Relaxed structures: Pb2SnBr6

In Pb2SnBr6, every Br atom was replaced by Cl or I. Each began in the structure of Pb2SnBr6, and the atoms and the lattice relaxed within its symmetry.

Pb2SnBr6 (R-3m), relaxed in rev-vdW-DF2 (VASP):
{"group": "R-3m", "cell": {"a": 4.375, "c": 56.59}, "sites": [["Br", "6c", 0, 0, 0.0807], ["Br", "6c", 0, 0, 0.1924], ["Br", "6c", 0, 0, 0.3042], ["Pb", "6c", 0, 0, 0.4441], ["Sn", "3a", 0, 0, 0]]}

Pb2SnBr6 (R-3m), relaxed in vdW-DF3-opt1 (Quantum ESPRESSO):
{"group": "R-3m", "cell": {"a": 4.336, "c": 56.146}, "sites": [["Br", "6c", 0, 0, 0.0804], ["Br", "6c", 0, 0, 0.1922], ["Br", "6c", 0, 0, 0.304], ["Pb", "6c", 0, 0, 0.4441], ["Sn", "3a", 0, 0, 0]]}

Pb2SnCl6 (R-3m), unstable to distortion according to a learned potential, relaxed in rVV10 (our DFT code):
{"group": "R-3m", "cell": {"a": 4.388, "c": 49.118}, "sites": [["Cl", "6c", 0, 0, 0.0798], ["Cl", "6c", 0, 0, 0.1926], ["Cl", "6c", 0, 0, 0.3043], ["Pb", "6c", 0, 0, 0.4436], ["Sn", "3a", 0, 0, 0]]}

Pb2SnCl6 (R-3m), unstable to distortion according to a learned potential, relaxed in rev-vdW-DF2 (VASP):
{"group": "R-3m", "cell": {"a": 4.32, "c": 50.218}, "sites": [["Cl", "6c", 0, 0, 0.0805], ["Cl", "6c", 0, 0, 0.1931], ["Cl", "6c", 0, 0, 0.3048], ["Pb", "6c", 0, 0, 0.4436], ["Sn", "3a", 0, 0, 0]]}

Pb2SnCl6 (R-3m), unstable to distortion according to a learned potential, relaxed in vdW-DF3-opt1 (Quantum ESPRESSO):
{"group": "R-3m", "cell": {"a": 4.29, "c": 49.63}, "sites": [["Cl", "6c", 0, 0, 0.0802], ["Cl", "6c", 0, 0, 0.1929], ["Cl", "6c", 0, 0, 0.3045], ["Pb", "6c", 0, 0, 0.4436], ["Sn", "3a", 0, 0, 0]]}

Pb2SnCl6 (R-3m), unstable to distortion according to a learned potential, relaxed in LDA (CP2K):
{"group": "R-3m", "cell": {"a": 4.245, "c": 47.594}, "sites": [["Cl", "6c", 0, 0, 0.0794], ["Cl", "6c", 0, 0, 0.1922], ["Cl", "6c", 0, 0, 0.3036], ["Pb", "6c", 0, 0, 0.4435], ["Sn", "3a", 0, 0, 0]]}

Pb2SnI6 (R-3m), relaxed in rVV10 (our DFT code):
{"group": "R-3m", "cell": {"a": 4.583, "c": 62.772}, "sites": [["I", "6c", 0, 0, 0.0801], ["I", "6c", 0, 0, 0.1916], ["I", "6c", 0, 0, 0.3035], ["Pb", "6c", 0, 0, 0.4442], ["Sn", "3a", 0, 0, 0]]}

Pb2SnI6 (R-3m), relaxed in vdW-DF3-opt1 (Quantum ESPRESSO):
{"group": "R-3m", "cell": {"a": 4.492, "c": 62.701}, "sites": [["I", "6c", 0, 0, 0.0805], ["I", "6c", 0, 0, 0.192], ["I", "6c", 0, 0, 0.3038], ["Pb", "6c", 0, 0, 0.4442], ["Sn", "3a", 0, 0, 0]]}

Pb2SnI6 (R-3m), relaxed in LDA (CP2K):
{"group": "R-3m", "cell": {"a": 4.43, "c": 61.616}, "sites": [["I", "6c", 0, 0, 0.0806], ["I", "6c", 0, 0, 0.1918], ["I", "6c", 0, 0, 0.3035], ["Pb", "6c", 0, 0, 0.4444], ["Sn", "3a", 0, 0, 0]]}

Pb2SnCl6 (R-3m), held on the lattice of Pb2SnBr6, relaxed in r2SCAN+rVV10 (our DFT code):
{"group": "R-3m", "cell": {"a": 4.375, "c": 56.461}, "sites": [["Cl", "6c", 0, 0, 0.0716], ["Cl", "6c", 0, 0, 0.2099], ["Cl", "6c", 0, 0, 0.3088], ["Pb", "6c", 0, 0, 0.4307], ["Sn", "3a", 0, 0, 0]]}

Pb2SnCl6 (R-3m), held on the lattice of Pb2SnBr6, relaxed in rVV10 (our DFT code):
{"group": "R-3m", "cell": {"a": 4.426, "c": 55.826}, "sites": [["Cl", "6c", 0, 0, 0.0715], ["Cl", "6c", 0, 0, 0.2086], ["Cl", "6c", 0, 0, 0.308], ["Pb", "6c", 0, 0, 0.4313], ["Sn", "3a", 0, 0, 0]]}

Pb2SnCl6 (R-3m), held on the lattice of Pb2SnBr6, relaxed in rev-vdW-DF2 (VASP):
{"group": "R-3m", "cell": {"a": 4.375, "c": 56.591}, "sites": [["Cl", "6c", 0, 0, 0.0732], ["Cl", "6c", 0, 0, 0.2078], ["Cl", "6c", 0, 0, 0.3083], ["Pb", "6c", 0, 0, 0.4326], ["Sn", "3a", 0, 0, 0]]}

Pb2SnCl6 (R-3m), held on the lattice of Pb2SnBr6, relaxed in vdW-DF3-opt1 (Quantum ESPRESSO):
{"group": "R-3m", "cell": {"a": 4.336, "c": 56.148}, "sites": [["Cl", "6c", 0, 0, 0.072], ["Cl", "6c", 0, 0, 0.2087], ["Cl", "6c", 0, 0, 0.3082], ["Pb", "6c", 0, 0, 0.4316], ["Sn", "3a", 0, 0, 0]]}

Pb2SnCl6 (R-3m), held on the lattice of Pb2SnBr6, relaxed in LDA (CP2K):
{"group": "R-3m", "cell": {"a": 4.273, "c": 54.565}, "sites": [["Cl", "6c", 0, 0, 0.0687], ["Cl", "6c", 0, 0, 0.2115], ["Cl", "6c", 0, 0, 0.3078], ["Pb", "6c", 0, 0, 0.4285], ["Sn", "3a", 0, 0, 0]]}
